Relaxed surfaces of Li3Cr2VO6 (C2/m)

Miller indices refer to the conventional cell with roughly a = 13.0 Å, b = 3.0 Å, c = 6.0 Å, beta = 104.0°. A slab's termination, or an adsorbate's site, needn't be the most stable one. Unless it was free, the lattice is the bulk crystal's, which may come from another functional.

A (11-2) slab with CO added as an adsorbate (1 C, 16 Cr, 24 Li, 49 O and 8 V atoms), relaxed in r2SCAN with the first 24 atoms held:
98
Lattice="6.5412 0 0 -1.0983 15.543 0 0 0 20.8778" pbc="T T F"
O 1.281 3.806 6.04
O 0.023 6.423 6.024
O 4.002 11.575 6.039
O 2.745 14.193 6.023
O 0.131 0.061 6.131
Li 4.541 0.601 6.131
O 2.563 1.247 6.059
Li 3.342 3.2 6.148
Li 2.011 5.775 6.127
O 2.853 7.832 6.131
Li 0.72 8.373 6.133
O 5.285 9.02 6.06
Li -0.479 10.968 6.146
Li 4.732 13.546 6.124
V 0.782 1.969 6.206
O 5.401 2.649 6.175
Cr 6.016 4.57 6.174
O 4.137 5.245 6.169
Cr 4.768 7.14 6.177
V 3.502 9.739 6.208
O 1.581 10.419 6.175
Cr 2.196 12.34 6.173
O 0.317 13.015 6.169
Cr 0.947 14.911 6.175
V 0.075 0.017 8.11
O 5.943 4.485 8.081
O 4.724 7.064 8.08
V 2.795 7.788 8.112
O 2.123 12.255 8.079
Li 2.894 14.271 8.136
O 0.905 14.835 8.078
O 4.684 0.707 8.224
Li 2.746 1.296 8.154
O 0.694 1.923 8.164
Cr 5.339 2.578 8.156
O 3.474 3.289 8.224
Li 1.45 3.901 8.166
Cr 4.063 5.19 8.162
O 2.19 5.867 8.225
Li 0.17 6.503 8.154
O 0.864 8.476 8.228
Li 5.468 9.062 8.161
O 3.414 9.695 8.166
Cr 1.516 10.343 8.157
O -0.348 11.061 8.224
Li 4.169 11.666 8.164
Cr 0.243 12.96 8.16
O 4.912 13.639 8.219
Cr 4.696 0.638 10.215
Li 0.768 1.926 10.208
O 5.287 2.536 10.155
Cr 3.424 3.249 10.221
O 1.531 3.906 10.216
Li 6.024 4.569 10.227
O 4.069 5.121 10.154
O 2.747 7.731 10.165
Cr 0.871 8.399 10.227
Li 3.49 9.701 10.212
O 1.465 10.309 10.155
Cr -0.396 11.024 10.222
O 4.247 11.678 10.216
Li 2.195 12.301 10.218
O 0.257 12.894 10.153
Li 0.951 14.865 10.235
O -1.072 15.503 10.159
O 2.815 1.342 10.299
V 2.133 5.819 10.27
O 0.218 6.529 10.331
Li 4.792 7.083 10.257
O 5.538 9.12 10.297
V 4.866 13.583 10.265
O 2.937 14.306 10.299
O 4.623 0.582 12.21
Cr 2.745 1.253 12.204
Li 5.411 2.621 12.222
O 3.358 3.175 12.205
V 1.433 3.84 12.171
Li 4.206 5.232 12.216
O 2.111 5.757 12.238
Li 2.937 7.842 12.233
O 0.812 8.364 12.213
Cr 5.464 9.033 12.199
Li 1.6 10.408 12.227
O -0.461 10.953 12.204
V 4.16 11.632 12.172
Li 0.401 12.996 12.242
O 4.808 13.538 12.248
Cr 2.894 14.229 12.202
Li 0.212 0.043 12.254
O 0.935 2.017 12.342
O 6.208 4.568 12.297
Cr 0.198 6.469 12.32
O 4.909 7.189 12.331
O 3.661 9.795 12.337
O 2.377 12.35 12.319
O 1.096 14.945 12.355
C 0.215 6.399 14.348
O 0.225 6.292 15.477

A (11-2) slab with CO added as an adsorbate (1 C, 16 Cr, 24 Li, 49 O and 8 V atoms), relaxed in r2SCAN with the first 24 atoms held:
98
Lattice="6.5412 0 0 -1.0983 15.543 0 0 0 20.8778" pbc="T T F"
O 1.281 3.806 6.04
O 0.023 6.423 6.024
O 4.002 11.575 6.039
O 2.745 14.193 6.023
O 0.131 0.061 6.131
Li 4.541 0.601 6.131
O 2.563 1.247 6.059
Li 3.342 3.2 6.148
Li 2.011 5.775 6.127
O 2.853 7.832 6.131
Li 0.72 8.373 6.133
O 5.285 9.02 6.06
Li -0.479 10.968 6.146
Li 4.732 13.546 6.124
V 0.782 1.969 6.206
O 5.401 2.649 6.175
Cr 6.016 4.57 6.174
O 4.137 5.245 6.169
Cr 4.768 7.14 6.177
V 3.502 9.739 6.208
O 1.581 10.419 6.175
Cr 2.196 12.34 6.173
O 0.317 13.015 6.169
Cr 0.947 14.911 6.175
V 0.075 0.016 8.111
O 5.943 4.484 8.08
Li 0.172 6.501 8.138
O 4.724 7.064 8.08
V 2.796 7.788 8.112
O 2.123 12.255 8.079
Li 2.894 14.27 8.14
O 0.904 14.835 8.079
O 4.684 0.707 8.226
Li 2.745 1.294 8.158
O 0.693 1.922 8.165
Cr 5.338 2.576 8.156
O 3.473 3.289 8.225
Li 1.449 3.897 8.164
Cr 4.063 5.189 8.162
O 2.191 5.868 8.221
O 0.864 8.479 8.226
Li 5.467 9.07 8.158
O 3.414 9.694 8.166
Cr 1.517 10.348 8.157
O -0.347 11.06 8.228
Li 4.169 11.669 8.167
Cr 0.243 12.96 8.163
O 4.913 13.64 8.224
Cr 4.697 0.638 10.218
Li 0.772 1.929 10.214
O 5.287 2.538 10.155
Cr 3.423 3.252 10.224
O 1.525 3.903 10.215
Li 6.014 4.53 10.221
O 4.075 5.121 10.155
Li 4.767 7.096 10.241
O 2.747 7.731 10.16
Cr 0.875 8.409 10.219
Li 3.492 9.698 10.212
O 1.467 10.309 10.156
Cr -0.397 11.025 10.229
O 4.248 11.675 10.214
Li 2.183 12.307 10.231
O 0.255 12.891 10.155
O -1.07 15.502 10.16
O 2.818 1.345 10.302
V 2.143 5.809 10.27
O 0.214 6.534 10.3
O 5.536 9.114 10.301
V 4.868 13.58 10.274
O 2.938 14.306 10.303
Li 0.945 14.861 10.251
O 4.625 0.583 12.213
Cr 2.746 1.262 12.208
Li 5.418 2.635 12.233
O 3.361 3.183 12.205
V 1.438 3.86 12.171
Li 4.217 5.224 12.25
Cr 0.17 6.457 12.204
O 0.8 8.353 12.213
Cr 5.46 9.023 12.206
Li 1.594 10.4 12.226
O -0.467 10.94 12.21
V 4.15 11.626 12.167
Cr 2.892 14.232 12.205
Li 0.21 0.061 12.251
O 0.939 2.025 12.341
O 6.197 4.577 12.32
O 2.086 5.767 12.252
Li 2.924 7.82 12.256
O 3.654 9.793 12.343
O 2.382 12.346 12.32
O 4.802 13.537 12.253
O 4.913 7.172 12.356
Li 0.395 13.011 12.36
O 1.098 14.957 12.359
C 0.009 12.565 14.667
O -0.362 12.134 15.64

A (11-2) slab with CO added as an adsorbate (1 C, 16 Cr, 24 Li, 49 O and 8 V atoms), relaxed in r2SCAN with the first 24 atoms held:
98
Lattice="6.5412 0 0 -1.0983 15.543 0 0 0 20.8778" pbc="T T F"
O 1.281 3.806 6.04
O 0.023 6.423 6.024
O 4.002 11.575 6.039
O 2.745 14.193 6.023
O 0.131 0.061 6.131
Li 4.541 0.601 6.131
O 2.563 1.247 6.059
Li 3.342 3.2 6.148
Li 2.011 5.775 6.127
O 2.853 7.832 6.131
Li 0.72 8.373 6.133
O 5.285 9.02 6.06
Li -0.479 10.968 6.146
Li 4.732 13.546 6.124
V 0.782 1.969 6.206
O 5.401 2.649 6.175
Cr 6.016 4.57 6.174
O 4.137 5.245 6.169
Cr 4.768 7.14 6.177
V 3.502 9.739 6.208
O 1.581 10.419 6.175
Cr 2.196 12.34 6.173
O 0.317 13.015 6.169
Cr 0.947 14.911 6.175
V 0.076 0.021 8.113
O 5.945 4.484 8.08
Li 0.164 6.498 8.138
O 4.723 7.064 8.08
V 2.797 7.79 8.111
O 2.123 12.255 8.078
Li 2.895 14.274 8.137
O 0.905 14.835 8.078
O 4.685 0.708 8.222
Li 2.743 1.295 8.162
O 0.692 1.927 8.166
Cr 5.335 2.577 8.158
O 3.468 3.291 8.227
Li 1.445 3.883 8.186
Cr 4.067 5.184 8.163
O 2.191 5.862 8.221
O 0.866 8.479 8.222
Li 5.467 9.07 8.158
O 3.416 9.693 8.163
Cr 1.517 10.349 8.155
O -0.347 11.059 8.223
Li 4.171 11.671 8.165
Cr 0.242 12.961 8.161
O 4.912 13.639 8.219
Cr 4.698 0.637 10.215
Li 0.776 1.977 10.246
O 5.283 2.537 10.157
Cr 3.41 3.254 10.229
O 4.073 5.123 10.153
V 2.144 5.811 10.246
Li 4.773 7.09 10.235
O 2.746 7.727 10.158
Cr 0.877 8.413 10.215
Li 3.491 9.704 10.217
O 1.467 10.31 10.154
Cr -0.398 11.022 10.224
O 4.247 11.674 10.212
Li 2.194 12.306 10.221
O 0.255 12.89 10.153
Li 0.945 14.872 10.237
O -1.073 15.495 10.157
O 2.819 1.343 10.294
O 1.535 3.927 10.282
Li 6.053 4.496 10.252
O 0.222 6.537 10.288
O 5.538 9.113 10.297
V 4.865 13.58 10.266
O 2.937 14.303 10.296
Li 0.205 0.044 12.247
O 4.618 0.581 12.208
Cr 2.733 1.247 12.197
Li 5.422 2.608 12.218
O 3.349 3.176 12.206
Li 4.217 5.223 12.236
O 2.09 5.763 12.209
Cr 0.171 6.453 12.19
O 0.802 8.347 12.207
Cr 5.464 9.025 12.203
Li 1.595 10.405 12.235
O -0.461 10.945 12.204
V 4.158 11.627 12.172
Li 0.397 13.001 12.246
O 4.811 13.537 12.245
Cr 2.894 14.227 12.2
O 0.929 1.992 12.31
O 6.192 4.58 12.307
O 4.917 7.17 12.343
Li 2.93 7.824 12.255
O 3.658 9.787 12.335
O 2.377 12.347 12.317
O 1.095 14.94 12.345
V 1.444 3.851 12.407
C 1.496 3.869 14.412
O 1.537 3.882 15.553

A (11-2) slab with H2O added as an adsorbate (16 Cr, 2 H, 24 Li, 49 O and 8 V atoms), relaxed in r2SCAN with the first 24 atoms held:
99
Lattice="6.5412 0 0 -1.0983 15.543 0 0 0 20.8778" pbc="T T F"
O 1.281 3.806 6.04
O 0.023 6.423 6.024
O 4.002 11.575 6.039
O 2.745 14.193 6.023
O 0.131 0.061 6.131
Li 4.541 0.601 6.131
O 2.563 1.247 6.059
Li 3.342 3.2 6.148
Li 2.011 5.775 6.127
O 2.853 7.832 6.131
Li 0.72 8.373 6.133
O 5.285 9.02 6.06
Li -0.479 10.968 6.146
Li 4.732 13.546 6.124
V 0.782 1.969 6.206
O 5.401 2.649 6.175
Cr 6.016 4.57 6.174
O 4.137 5.245 6.169
Cr 4.768 7.14 6.177
V 3.502 9.739 6.208
O 1.581 10.419 6.175
Cr 2.196 12.34 6.173
O 0.317 13.015 6.169
Cr 0.947 14.911 6.175
V 0.072 0.024 8.11
O 5.942 4.482 8.08
Li 0.173 6.494 8.138
O 4.724 7.063 8.08
V 2.796 7.785 8.112
O 2.124 12.258 8.08
Li 2.901 14.28 8.118
O 0.905 14.835 8.08
O 4.681 0.703 8.222
Li 2.749 1.313 8.177
O 0.693 1.924 8.163
Cr 5.334 2.574 8.158
O 3.47 3.286 8.221
Li 1.449 3.897 8.165
Cr 4.06 5.185 8.163
O 2.189 5.869 8.215
O 0.865 8.48 8.224
Li 5.467 9.06 8.155
O 3.415 9.695 8.166
Cr 1.52 10.347 8.155
O -0.345 11.062 8.226
Li 4.17 11.665 8.165
Cr 0.244 12.96 8.163
O 4.911 13.639 8.227
Cr 4.675 0.646 10.226
Li 0.808 1.932 10.23
O 5.282 2.536 10.154
Cr 3.418 3.236 10.228
O 1.521 3.906 10.21
Li 6.007 4.525 10.219
O 4.074 5.117 10.152
Li 4.768 7.084 10.239
O 2.753 7.733 10.157
Cr 0.882 8.408 10.214
Li 3.495 9.685 10.208
O 1.471 10.312 10.155
Cr -0.394 11.019 10.221
O 4.252 11.678 10.218
Li 2.203 12.308 10.218
O 0.256 12.896 10.162
Li 0.961 14.944 10.154
O -1.068 15.5 10.165
O 2.816 1.332 10.323
V 2.144 5.806 10.268
O 0.216 6.539 10.298
O 5.542 9.116 10.299
V 4.868 13.588 10.268
O 2.914 14.303 10.335
Li 0.102 0.193 12.217
O 4.65 0.565 12.203
O 3.375 3.216 12.199
V 1.434 3.873 12.159
Cr 0.178 6.462 12.202
O 0.81 8.36 12.209
Cr 5.472 9.017 12.205
Li 1.615 10.344 12.236
O -0.45 10.949 12.207
V 4.166 11.594 12.175
Li 0.396 12.883 12.23
Cr 2.987 14.198 12.231
O 0.924 2.063 12.315
Li 5.419 2.676 12.267
O 6.197 4.593 12.312
Li 4.213 5.22 12.252
O 2.09 5.779 12.255
Li 2.938 7.79 12.254
O 3.66 9.774 12.333
O 2.407 12.343 12.346
O 4.828 13.528 12.25
Cr 2.793 1.347 12.381
O 4.92 7.177 12.352
O 1.069 14.862 12.507
H 1.064 15.12 13.466
O 2.783 1.048 14.276
H 2.107 1.55 14.741

A (11-2) slab with H2O added as an adsorbate (16 Cr, 2 H, 24 Li, 49 O and 8 V atoms), relaxed in r2SCAN with the first 24 atoms held:
99
Lattice="6.5412 0 0 -1.0983 15.543 0 0 0 20.8778" pbc="T T F"
O 1.281 3.806 6.04
O 0.023 6.423 6.024
O 4.002 11.575 6.039
O 2.745 14.193 6.023
O 0.131 0.061 6.131
Li 4.541 0.601 6.131
O 2.563 1.247 6.059
Li 3.342 3.2 6.148
Li 2.011 5.775 6.127
O 2.853 7.832 6.131
Li 0.72 8.373 6.133
O 5.285 9.02 6.06
Li -0.479 10.968 6.146
Li 4.732 13.546 6.124
V 0.782 1.969 6.206
O 5.401 2.649 6.175
Cr 6.016 4.57 6.174
O 4.137 5.245 6.169
Cr 4.768 7.14 6.177
V 3.502 9.739 6.208
O 1.581 10.419 6.175
Cr 2.196 12.34 6.173
O 0.317 13.015 6.169
Cr 0.947 14.911 6.175
V 0.075 0.018 8.11
O 5.942 4.484 8.08
Li 0.172 6.498 8.136
O 4.723 7.063 8.08
V 2.796 7.788 8.111
O 2.124 12.255 8.079
Li 2.893 14.276 8.135
O 0.904 14.835 8.079
O 4.683 0.707 8.225
Li 2.744 1.296 8.172
O 0.692 1.922 8.165
Cr 5.336 2.575 8.156
O 3.472 3.287 8.226
Li 1.45 3.895 8.163
Cr 4.061 5.186 8.163
O 2.19 5.868 8.219
O 0.864 8.478 8.225
Li 5.466 9.065 8.157
O 3.414 9.694 8.165
Cr 1.518 10.347 8.155
O -0.346 11.06 8.225
Li 4.171 11.668 8.162
Cr 0.244 12.961 8.162
O 4.913 13.639 8.221
Cr 4.688 0.642 10.22
Li 0.789 1.925 10.22
O 5.285 2.539 10.156
Cr 3.419 3.244 10.23
O 1.522 3.903 10.212
Li 6.01 4.531 10.215
O 4.073 5.119 10.155
Li 4.766 7.095 10.239
O 2.749 7.732 10.159
Cr 0.877 8.41 10.216
Li 3.492 9.699 10.212
O 1.468 10.31 10.154
Cr -0.396 11.022 10.223
O 4.248 11.675 10.213
Li 2.196 12.304 10.215
O 0.257 12.892 10.155
O -1.071 15.501 10.161
O 2.815 1.338 10.326
V 2.143 5.809 10.267
O 0.214 6.536 10.3
O 5.539 9.115 10.3
V 4.866 13.58 10.264
O 2.935 14.304 10.299
Li 0.956 14.894 10.252
Li 0.182 0.066 12.2
O 4.639 0.575 12.207
Li 5.42 2.64 12.229
O 3.363 3.195 12.206
V 1.433 3.872 12.161
Li 4.212 5.224 12.243
Cr 0.17 6.463 12.203
Li 2.929 7.82 12.249
O 0.803 8.356 12.211
Cr 5.465 9.028 12.205
Li 1.6 10.396 12.229
O -0.458 10.95 12.205
V 4.162 11.624 12.17
Li 0.401 12.989 12.234
O 4.815 13.536 12.246
Cr 2.908 14.219 12.199
Cr 2.772 1.28 12.289
O 6.195 4.586 12.321
O 2.085 5.771 12.253
O 3.659 9.792 12.34
O 2.383 12.346 12.324
O 0.926 2.043 12.36
O 4.914 7.178 12.357
O 1.102 14.925 12.399
H 2.295 0.16 14.21
O 2.597 1.072 14.411
H 1.78 1.568 14.556

A (11-2) slab with H2O added as an adsorbate (16 Cr, 2 H, 24 Li, 49 O and 8 V atoms), relaxed in r2SCAN with the first 24 atoms held:
99
Lattice="6.5412 0 0 -1.0983 15.543 0 0 0 20.8778" pbc="T T F"
O 1.281 3.806 6.04
O 0.023 6.423 6.024
O 4.002 11.575 6.039
O 2.745 14.193 6.023
O 0.131 0.061 6.131
Li 4.541 0.601 6.131
O 2.563 1.247 6.059
Li 3.342 3.2 6.148
Li 2.011 5.775 6.127
O 2.853 7.832 6.131
Li 0.72 8.373 6.133
O 5.285 9.02 6.06
Li -0.479 10.968 6.146
Li 4.732 13.546 6.124
V 0.782 1.969 6.206
O 5.401 2.649 6.175
Cr 6.016 4.57 6.174
O 4.137 5.245 6.169
Cr 4.768 7.14 6.177
V 3.502 9.739 6.208
O 1.581 10.419 6.175
Cr 2.196 12.34 6.173
O 0.317 13.015 6.169
Cr 0.947 14.911 6.175
V 0.072 0.015 8.112
O 5.942 4.483 8.08
Li 0.172 6.5 8.136
O 4.724 7.064 8.08
V 2.796 7.788 8.11
O 2.123 12.256 8.079
O 0.903 14.835 8.079
O 4.683 0.704 8.228
Li 2.746 1.291 8.156
O 0.692 1.921 8.165
Cr 5.336 2.572 8.156
O 3.472 3.288 8.224
Li 1.447 3.895 8.163
Cr 4.063 5.188 8.161
O 2.191 5.868 8.22
O 0.865 8.479 8.224
Li 5.467 9.068 8.156
O 3.415 9.694 8.165
Cr 1.518 10.349 8.156
O -0.346 11.061 8.225
Li 4.169 11.672 8.163
Cr 0.243 12.962 8.162
O 4.912 13.64 8.221
Li 2.892 14.273 8.151
Cr 4.692 0.63 10.228
Li 0.766 1.929 10.213
O 5.285 2.538 10.155
Cr 3.423 3.251 10.221
O 1.525 3.905 10.215
Li 6.013 4.529 10.219
O 4.075 5.12 10.154
Li 4.769 7.097 10.238
O 2.75 7.731 10.158
Cr 0.878 8.41 10.216
Li 3.492 9.7 10.209
O 1.468 10.309 10.155
Cr -0.396 11.022 10.221
O 4.248 11.677 10.213
Li 2.204 12.329 10.231
O 0.256 12.893 10.157
O -1.071 15.503 10.163
O 2.813 1.342 10.304
V 2.143 5.81 10.267
O 0.216 6.535 10.3
O 5.539 9.114 10.298
V 4.86 13.587 10.27
O 2.935 14.302 10.328
Li 0.965 14.869 10.252
O 4.627 0.599 12.213
Cr 2.744 1.276 12.208
Li 5.418 2.629 12.233
O 3.359 3.187 12.202
V 1.435 3.868 12.171
Li 4.219 5.223 12.244
Cr 0.173 6.46 12.203
O 0.805 8.355 12.211
Cr 5.467 9.026 12.204
Li 1.603 10.388 12.22
O -0.457 10.947 12.203
V 4.16 11.619 12.167
Li 0.38 12.98 12.195
O 4.823 13.529 12.244
Li 0.198 0.064 12.26
O 0.939 2.034 12.346
O 6.195 4.582 12.32
O 2.088 5.77 12.25
Li 2.932 7.816 12.251
O 3.661 9.785 12.342
O 2.379 12.331 12.347
Cr 2.924 14.24 12.287
O 4.917 7.176 12.355
O 1.077 14.969 12.405
H 1.738 14.559 14.193
O 2.63 14.21 14.409
H 2.492 13.257 14.507

A (11-2) slab (16 Cr, 24 Li, 48 O and 8 V atoms), relaxed in r2SCAN with the first 24 atoms held:
96
Lattice="6.5412 0 0 -1.0983 15.543 0 0 0 20.8778" pbc="T T F"
O 1.281 3.806 6.04
O 0.023 6.423 6.024
O 4.002 11.575 6.039
O 2.745 14.193 6.023
O 0.131 0.061 6.131
Li 4.541 0.601 6.131
O 2.563 1.247 6.059
Li 3.342 3.2 6.148
Li 2.011 5.775 6.127
O 2.853 7.832 6.131
Li 0.72 8.373 6.133
O 5.285 9.02 6.06
Li -0.479 10.968 6.146
Li 4.732 13.546 6.124
V 0.782 1.969 6.206
O 5.401 2.649 6.175
Cr 6.016 4.57 6.174
O 4.137 5.245 6.169
Cr 4.768 7.14 6.177
V 3.502 9.739 6.208
O 1.581 10.419 6.175
Cr 2.196 12.34 6.173
O 0.317 13.015 6.169
Cr 0.947 14.911 6.175
V 0.074 0.017 8.111
O 5.943 4.484 8.08
Li 0.172 6.501 8.139
O 4.724 7.064 8.08
V 2.796 7.788 8.112
O 2.123 12.255 8.079
Li 2.894 14.271 8.138
O 0.904 14.835 8.078
O 4.684 0.707 8.225
Li 2.745 1.295 8.157
O 0.693 1.922 8.164
Cr 5.337 2.576 8.156
O 3.473 3.289 8.226
Li 1.449 3.898 8.166
Cr 4.063 5.189 8.163
O 2.191 5.868 8.222
O 0.864 8.479 8.226
Li 5.466 9.068 8.159
O 3.414 9.695 8.166
Cr 1.517 10.347 8.156
O -0.347 11.06 8.226
Li 4.17 11.668 8.164
Cr 0.243 12.96 8.162
O 4.912 13.64 8.221
Cr 4.696 0.638 10.219
Li 0.769 1.928 10.216
O 5.286 2.538 10.155
Cr 3.422 3.251 10.225
O 1.525 3.904 10.215
Li 6.013 4.532 10.224
O 4.075 5.121 10.156
Li 4.768 7.099 10.244
O 2.749 7.731 10.16
Cr 0.877 8.41 10.219
Li 3.491 9.702 10.216
O 1.467 10.31 10.155
Cr -0.397 11.023 10.225
O 4.247 11.675 10.216
Li 2.195 12.302 10.222
O 0.256 12.892 10.155
Li 0.948 14.869 10.244
O -1.071 15.503 10.159
O 2.816 1.343 10.301
V 2.144 5.81 10.27
O 0.216 6.535 10.302
O 5.538 9.115 10.302
V 4.865 13.582 10.271
O 2.937 14.306 10.302
O 4.622 0.583 12.212
Cr 2.743 1.258 12.207
Li 5.419 2.627 12.234
O 3.358 3.178 12.205
V 1.436 3.86 12.172
Li 4.217 5.227 12.249
Cr 0.172 6.459 12.206
O 0.802 8.355 12.213
Cr 5.464 9.029 12.208
Li 1.597 10.401 12.234
O -0.461 10.95 12.206
V 4.158 11.631 12.173
Li 0.397 13 12.247
Cr 2.893 14.23 12.205
Li 0.208 0.05 12.257
O 0.937 2.025 12.341
O 6.196 4.579 12.32
O 2.088 5.766 12.252
Li 2.928 7.823 12.255
O 3.658 9.795 12.34
O 2.376 12.351 12.321
O 4.809 13.538 12.251
O 4.916 7.177 12.357
O 1.096 14.947 12.356
